Relaxed crystal structures

Sn2Nb2O7 (C2/m), relaxed in r2SCANh:
{"group": "C2/m", "cell": {"a": 8.021, "b": 7.196, "c": 5.426, "beta": 93.94}, "sites": [["Sn", "4g", 0, 0.2648, 0], ["Nb", "4i", 0.2417, 0, 0.5012], ["O", "2c", 0, 0, 0.5], ["O", "4i", 0.3862, 0, 0.7986], ["O", "8j", 0.1969, 0.3117, 0.7004]]}

CaSn7Nb8O28 (C2), relaxed in r2SCANh:
{"group": "C2", "cell": {"a": 10.796, "b": 14.435, "c": 9.308, "beta": 120.98}, "sites": [["Ca", "2a", 0, 0, 0], ["Sn", "2a", 0, 0.2366, 0], ["Sn", "2a", 0, 0.5034, 0], ["Sn", "2a", 0, 0.7386, 0], ["Sn", "4c", 0.2394, 0.753, 0.4913], ["Sn", "4c", 0.2455, 0.9883, 0.4986], ["Nb", "4c", 0.122, 0.619, 0.7427], ["Nb", "4c", 0.1242, 0.1248, 0.7418], ["Nb", "4c", 0.1271, 0.3746, 0.7533], ["Nb", "4c", 0.1272, 0.8689, 0.764], ["O", "2b", 0, 0.1125, 0.5], ["O", "2b", 0, 0.6174, 0.5], ["O", "4c", 0.001, 0.7701, 0.3021], ["O", "4c", 0.0082, 0.2753, 0.6901], ["O", "4c", 0.008, 0.9534, 0.2638], ["O", "4c", 0.0102, 0.4652, 0.3046], ["O", "4c", 0.0479, 0.6213, 0.8917], ["O", "4c", 0.0507, 0.1269, 0.8852], ["O", "4c", 0.1888, 0.8726, 0.6032], ["O", "4c", 0.2064, 0.372, 0.6106], ["O", "4c", 0.2349, 0.7116, 0.2039], ["O", "4c", 0.2413, 0.0215, 0.8002], ["O", "4c", 0.247, 0.2125, 0.2002], ["O", "4c", 0.249, 0.5219, 0.806], ["O", "4c", 0.2499, 0.366, 0.9953]]}

Sn8Nb7O24(AsO4) (Cm), relaxed in r2SCANh:
{"group": "Cm", "cell": {"a": 10.878, "b": 14.371, "c": 9.235, "beta": 120.8}, "sites": [["Sn", "4b", 0, 0.1178, 0], ["Sn", "4b", 0.0305, 0.3792, 0.0404], ["Sn", "4b", 0.264, 0.3657, 0.5089], ["Sn", "4b", 0.2723, 0.1292, 0.5144], ["Nb", "2a", 0.1388, 0, 0.764], ["Nb", "2a", 0.6316, 0, 0.7489], ["Nb", "2a", 0.8976, 0, 0.2801], ["Nb", "4b", 0.1452, 0.256, 0.773], ["Nb", "4b", 0.3927, 0.2554, 0.2576], ["As", "2a", 0.4005, 0, 0.2779], ["O", "2a", 0.0095, 0, 0.5229], ["O", "2a", 0.0539, 0, 0.9029], ["O", "2a", 0.4828, 0, 0.1589], ["O", "2a", 0.5285, 0, 0.4912], ["O", "2a", 0.5733, 0, 0.9064], ["O", "2a", 0.9611, 0, 0.124], ["O", "4b", 0.0087, 0.1407, 0.3269], ["O", "4b", 0.0097, 0.1696, 0.7314], ["O", "4b", 0.0206, 0.3575, 0.6945], ["O", "4b", 0.0394, 0.3214, 0.2932], ["O", "4b", 0.2171, 0.2469, 0.6239], ["O", "4b", 0.2553, 0.4073, 0.2194], ["O", "4b", 0.2592, 0.0972, 0.8216], ["O", "4b", 0.2679, 0.2588, 0.0169], ["O", "4b", 0.2747, 0.4078, 0.8186], ["O", "4b", 0.2999, 0.0956, 0.2347], ["O", "4b", 0.3215, 0.2472, 0.4091]]}

MnSn7Nb8O28 (C2), relaxed in r2SCANh:
{"group": "C2", "cell": {"a": 10.728, "b": 14.763, "c": 9.265, "beta": 121.3}, "sites": [["Mn", "2a", 0, 0, 0], ["Sn", "2a", 0, 0.2174, 0], ["Sn", "2a", 0, 0.485, 0], ["Sn", "2a", 0, 0.7153, 0], ["Sn", "4c", 0.234, 0.7341, 0.4961], ["Sn", "4c", 0.2433, 0.9657, 0.4898], ["Nb", "4c", 0.1222, 0.104, 0.7429], ["Nb", "4c", 0.1244, 0.8618, 0.7625], ["Nb", "4c", 0.1303, 0.5804, 0.7449], ["Nb", "4c", 0.1339, 0.3471, 0.7575], ["O", "2b", 0, 0.0948, 0.5], ["O", "2b", 0, 0.5892, 0.5], ["O", "4c", 0.0012, 0.7669, 0.7009], ["O", "4c", 0.0022, 0.2559, 0.6909], ["O", "4c", 0.0074, 0.4428, 0.6992], ["O", "4c", 0.0115, 0.9499, 0.2754], ["O", "4c", 0.0468, 0.599, 0.8841], ["O", "4c", 0.049, 0.1085, 0.8874], ["O", "4c", 0.1954, 0.8549, 0.61], ["O", "4c", 0.211, 0.3485, 0.612], ["O", "4c", 0.2264, 0.9899, 0.1699], ["O", "4c", 0.2405, 0.6922, 0.2017], ["O", "4c", 0.2447, 0.0048, 0.8045], ["O", "4c", 0.2457, 0.3415, 0.0023], ["O", "4c", 0.2481, 0.1738, 0.2115]]}

BeSn7Nb8O28 (C2), no spin, relaxed in r2SCANh:
{"group": "C2", "cell": {"a": 10.576, "b": 15.196, "c": 9.212, "beta": 121.59}, "sites": [["Be", "2a", 0, 0.0404, 0], ["Sn", "2a", 0, 0.2216, 0], ["Sn", "2a", 0, 0.4851, 0], ["Sn", "2a", 0, 0.7059, 0], ["Sn", "4c", 0.2342, 0.7344, 0.5032], ["Sn", "4c", 0.2494, 0.9612, 0.487], ["Nb", "4c", 0.1156, 0.0983, 0.7432], ["Nb", "4c", 0.1254, 0.8698, 0.7567], ["Nb", "4c", 0.1451, 0.5758, 0.7493], ["Nb", "4c", 0.1381, 0.3379, 0.7626], ["O", "2b", 0, 0.1066, 0.5], ["O", "2b", 0, 0.5861, 0.5], ["O", "4c", -0.0024, 0.7814, 0.6935], ["O", "4c", -0.0137, 0.2611, 0.6941], ["O", "4c", 0.0396, 0.4423, 0.7089], ["O", "4c", 0.0129, 0.9616, 0.3182], ["O", "4c", 0.0492, 0.5941, 0.8799], ["O", "4c", 0.0337, 0.1076, 0.8822], ["O", "4c", 0.2136, 0.8548, 0.6234], ["O", "4c", 0.2195, 0.3444, 0.6209], ["O", "4c", 0.1813, 1.006, 0.1408], ["O", "4c", 0.2547, 0.6911, 0.1955], ["O", "4c", 0.2501, 0.0075, 0.8074], ["O", "4c", 0.2529, 0.3455, 0.0059], ["O", "4c", 0.2545, 0.1773, 0.213]]}

Sn2Nb2O7 (P-1), no spin, relaxed in r2SCANh:
{"group": "P-1", "cell": {"a": 5.799, "b": 5.447, "c": 5.225, "alpha": 87.81, "beta": 97.98, "gamma": 91.76}, "sites": [["Sn", "2i", 0.2278, 0.3015, 0.9733], ["Nb", "2i", 0.2788, 0.8166, 0.4875], ["O", "1b", 0, 0, 0.5], ["O", "2i", 0.1223, 0.6106, 0.2345], ["O", "2i", 0.3439, 0.6194, 0.7795], ["O", "2i", 0.4361, 0.1405, 0.653]]}

ZnSn7Nb8O28 (C2), relaxed in r2SCANh:
{"group": "C2", "cell": {"a": 10.688, "b": 14.903, "c": 9.287, "beta": 121.54}, "sites": [["Zn", "2a", 0, 0, 0], ["Sn", "2a", 0, 0.2068, 0], ["Sn", "2a", 0, 0.4735, 0], ["Sn", "2a", 0, 0.7008, 0], ["Sn", "4c", 0.2369, 0.7233, 0.4993], ["Sn", "4c", 0.2445, 0.9533, 0.4894], ["Nb", "4c", 0.1214, 0.0902, 0.7425], ["Nb", "4c", 0.1256, 0.853, 0.7597], ["Nb", "4c", 0.1338, 0.5658, 0.7456], ["Nb", "4c", 0.1376, 0.3338, 0.7602], ["O", "2b", 0, 0.0884, 0.5], ["O", "2b", 0, 0.5766, 0.5], ["O", "4c", 0.0002, 0.7613, 0.3016], ["O", "4c", 0.002, 0.2481, 0.3082], ["O", "4c", 0.0104, 0.9442, 0.296], ["O", "4c", 0.0177, 0.432, 0.702], ["O", "4c", 0.0448, 0.0981, 0.8829], ["O", "4c", 0.0474, 0.5861, 0.8817], ["O", "4c", 0.2047, 0.8428, 0.6167], ["O", "4c", 0.2128, 0.9796, 0.1616], ["O", "4c", 0.2146, 0.3363, 0.6149], ["O", "4c", 0.2446, 0.6807, 0.2009], ["O", "4c", 0.2484, 0.3315, 0.0043], ["O", "4c", 0.2492, 0.161, 0.2107], ["O", "4c", 0.2492, 0.9944, 0.8065]]}

Sn8TaNb7O28 (Cm), relaxed in r2SCANh:
{"group": "Cm", "cell": {"a": 10.895, "b": 14.249, "c": 9.397, "beta": 121.33}, "sites": [["Sn", "4b", 0, 0.1182, 0], ["Sn", "4b", 0.0176, 0.3814, 0.0158], ["Sn", "4b", 0.2517, 0.131, 0.5024], ["Sn", "4b", 0.2645, 0.3673, 0.5122], ["Ta", "2a", 0.6271, 0, 0.7492], ["Nb", "2a", 0.1326, 0, 0.7548], ["Nb", "2a", 0.3957, 0, 0.269], ["Nb", "2a", 0.891, 0, 0.2713], ["Nb", "4b", 0.1443, 0.2556, 0.771], ["Nb", "4b", 0.3816, 0.2483, 0.2531], ["O", "2a", 0.0099, 0, 0.5134], ["O", "2a", 0.052, 0, 0.895], ["O", "2a", 0.4708, 0, 0.123], ["O", "2a", 0.5186, 0, 0.5096], ["O", "2a", 0.5612, 0, 0.9024], ["O", "2a", 0.9644, 0, 0.126], ["O", "4b", 0.0079, 0.1655, 0.7154], ["O", "4b", 0.0116, 0.1536, 0.3211], ["O", "4b", 0.0186, 0.3558, 0.7054], ["O", "4b", 0.0198, 0.3416, 0.3099], ["O", "4b", 0.2164, 0.2497, 0.6233], ["O", "4b", 0.2572, 0.4053, 0.209], ["O", "4b", 0.259, 0.0961, 0.8138], ["O", "4b", 0.2649, 0.2536, 0.0126], ["O", "4b", 0.2693, 0.0964, 0.2119], ["O", "4b", 0.2707, 0.407, 0.8161], ["O", "4b", 0.3067, 0.2481, 0.3987]]}

Sn8Nb7O24(PO4) (Cm), relaxed in r2SCANh:
{"group": "Cm", "cell": {"a": 10.967, "b": 14.271, "c": 9.201, "beta": 120.66}, "sites": [["Sn", "4b", 0, 0.1184, 0], ["Sn", "4b", 0.0371, 0.3786, 0.0538], ["Sn", "4b", 0.2687, 0.3653, 0.5106], ["Sn", "4b", 0.2891, 0.1276, 0.5237], ["Nb", "2a", 0.1393, 0, 0.7657], ["Nb", "2a", 0.6371, 0, 0.7483], ["Nb", "2a", 0.9003, 0, 0.2824], ["Nb", "4b", 0.1514, 0.2544, 0.7754], ["Nb", "4b", 0.3988, 0.2549, 0.2603], ["P", "2a", 0.4148, 0, 0.2902], ["O", "2a", 0.0086, 0, 0.5257], ["O", "2a", 0.0545, 0, 0.9044], ["O", "2a", 0.4892, 0, 0.1803], ["O", "2a", 0.5325, 0, 0.4847], ["O", "2a", 0.5825, 0, 0.9047], ["O", "2a", 0.9596, 0, 0.1223], ["O", "4b", 0.0052, 0.1377, 0.3267], ["O", "4b", 0.012, 0.1718, 0.7354], ["O", "4b", 0.0267, 0.358, 0.6902], ["O", "4b", 0.0497, 0.3163, 0.2913], ["O", "4b", 0.222, 0.2452, 0.6253], ["O", "4b", 0.2551, 0.4078, 0.223], ["O", "4b", 0.2567, 0.0987, 0.8211], ["O", "4b", 0.2716, 0.2576, 0.0203], ["O", "4b", 0.2799, 0.4057, 0.8203], ["O", "4b", 0.3268, 0.0889, 0.2525], ["O", "4b", 0.3287, 0.2461, 0.4123]]}

CdSn7Nb8O28 (C2), relaxed in r2SCANh:
{"group": "C2", "cell": {"a": 10.776, "b": 14.631, "c": 9.277, "beta": 121.19}, "sites": [["Cd", "2a", 0, 0, 0], ["Sn", "2a", 0, 0.2298, 0], ["Sn", "2a", 0, 0.4992, 0], ["Sn", "2a", 0, 0.7323, 0], ["Sn", "4c", 0.2345, 0.7476, 0.4929], ["Sn", "4c", 0.2457, 0.9803, 0.4948], ["Nb", "4c", 0.1242, 0.1198, 0.742], ["Nb", "4c", 0.1253, 0.8713, 0.7643], ["Nb", "4c", 0.1264, 0.6011, 0.7441], ["Nb", "4c", 0.13, 0.3643, 0.7551], ["O", "2b", 0, 0.1069, 0.5], ["O", "2b", 0, 0.6056, 0.5], ["O", "4c", 0.004, 0.4568, 0.304], ["O", "4c", 0.0053, 0.2687, 0.6879], ["O", "4c", 0.005, 0.7725, 0.7008], ["O", "4c", 0.0112, 0.9555, 0.2641], ["O", "4c", 0.047, 0.6151, 0.8875], ["O", "4c", 0.0525, 0.1229, 0.8865], ["O", "4c", 0.1912, 0.8681, 0.6062], ["O", "4c", 0.2085, 0.3636, 0.6112], ["O", "4c", 0.2358, 0.7067, 0.202], ["O", "4c", 0.2413, 0.0173, 0.8012], ["O", "4c", 0.2424, 0.0046, 0.1799], ["O", "4c", 0.2434, 0.355, 0.9998], ["O", "4c", 0.2442, 0.1905, 0.2097]]}

MgSn7Nb8O28 (C2), relaxed in r2SCANh:
{"group": "C2", "cell": {"a": 10.708, "b": 14.852, "c": 9.223, "beta": 121.25}, "sites": [["Mg", "2a", 0, 0, 0], ["Sn", "2a", 0, 0.2106, 0], ["Sn", "2a", 0, 0.4782, 0], ["Sn", "2a", 0, 0.7072, 0], ["Sn", "4c", 0.2316, 0.7276, 0.4955], ["Sn", "4c", 0.241, 0.9583, 0.4857], ["Nb", "4c", 0.1221, 0.0969, 0.7436], ["Nb", "4c", 0.1236, 0.8554, 0.764], ["Nb", "4c", 0.1321, 0.5722, 0.7458], ["Nb", "4c", 0.1326, 0.3399, 0.7567], ["O", "2b", 0, 0.086, 0.5], ["O", "2b", 0, 0.5812, 0.5], ["O", "4c", 0.0018, 0.2488, 0.6899], ["O", "4c", 0.0018, 0.7603, 0.7027], ["O", "4c", 0.0075, 0.4354, 0.6983], ["O", "4c", 0.0115, 0.9415, 0.2642], ["O", "4c", 0.047, 0.1013, 0.8871], ["O", "4c", 0.0469, 0.5913, 0.884], ["O", "4c", 0.191, 0.8493, 0.6067], ["O", "4c", 0.2117, 0.3412, 0.6126], ["O", "4c", 0.2235, 0.9834, 0.1658], ["O", "4c", 0.2408, 0.6844, 0.2021], ["O", "4c", 0.2432, 0.3334, 0.002], ["O", "4c", 0.2427, 0.9976, 0.8043], ["O", "4c", 0.2486, 0.1663, 0.212]]}

MgSn7Nb8O28 (C2), relaxed in HSE06:
{"group": "C2", "cell": {"a": 10.571, "b": 16.381, "c": 9.107, "beta": 120.28}, "sites": [["Mg", "2a", 0, 0, 0], ["Sn", "2a", 0, 0.1918, 0], ["Sn", "2a", 0, 0.4734, 0], ["Sn", "2a", 0, 0.6824, 0], ["Sn", "4c", 0.2305, 0.7407, 0.4918], ["Sn", "4c", 0.2419, 0.9507, 0.4826], ["Nb", "4c", 0.1228, 0.8584, 0.7661], ["Nb", "4c", 0.1259, 0.3512, 0.7604], ["Nb", "4c", 0.1274, 0.0748, 0.7425], ["Nb", "4c", 0.1329, 0.5625, 0.7433], ["O", "2b", 0, 0.073, 0.5], ["O", "2b", 0, 0.5739, 0.5], ["O", "4c", 0.0011, 0.2697, 0.7011], ["O", "4c", 0.0018, 0.4393, 0.6912], ["O", "4c", 0.004, 0.7718, 0.7079], ["O", "4c", 0.0075, 0.9392, 0.2578], ["O", "4c", 0.041, 0.0924, 0.8761], ["O", "4c", 0.0455, 0.5786, 0.8825], ["O", "4c", 0.1904, 0.8509, 0.6054], ["O", "4c", 0.2157, 0.3419, 0.624], ["O", "4c", 0.2231, 0.9814, 0.1628], ["O", "4c", 0.2431, 0.337, 0.0027], ["O", "4c", 0.2465, 0.6494, 0.791], ["O", "4c", 0.2475, 0.6564, 0.2143], ["O", "4c", 0.2488, 0.985, 0.8055]]}
